Relaxed crystal structures

Sc2ZrN (Immm), relaxed in r2SCAN:
{"group": "Immm", "cell": {"a": 3.282, "b": 4.475, "c": 9.999}, "sites": [["Sc", "4i", 0, 0, 0.3481], ["Zr", "2a", 0, 0, 0], ["N", "2d", 0.5, 0, 0.5]]}

Y2ZrN (Immm), relaxed in r2SCAN:
{"group": "Immm", "cell": {"a": 3.563, "b": 4.45, "c": 11.277}, "sites": [["Y", "4i", 0, 0, 0.3535], ["Zr", "2a", 0, 0, 0], ["N", "2d", 0.5, 0, 0.5]]}

Sc2HfN (Immm), relaxed in r2SCAN:
{"group": "Immm", "cell": {"a": 3.303, "b": 4.378, "c": 10.023}, "sites": [["Sc", "4i", 0, 0, 0.3485], ["Hf", "2a", 0, 0, 0], ["N", "2d", 0.5, 0, 0.5]]}

Sc2TiN (Immm), relaxed in r2SCAN:
{"group": "Immm", "cell": {"a": 3.274, "b": 4.075, "c": 10.187}, "sites": [["Sc", "4i", 0, 0, 0.3524], ["Ti", "2a", 0, 0, 0], ["N", "2d", 0.5, 0, 0.5]]}

Y2HfN (Immm), relaxed in r2SCAN:
{"group": "Immm", "cell": {"a": 3.579, "b": 4.358, "c": 11.34}, "sites": [["Y", "4i", 0, 0, 0.3542], ["Hf", "2a", 0, 0, 0], ["N", "2d", 0.5, 0, 0.5]]}

Y2TiN (Immm), relaxed in r2SCAN:
{"group": "Immm", "cell": {"a": 3.575, "b": 4.035, "c": 11.862}, "sites": [["Y", "4i", 0, 0, 0.3608], ["Ti", "2a", 0, 0, 0], ["N", "2d", 0.5, 0, 0.5]]}
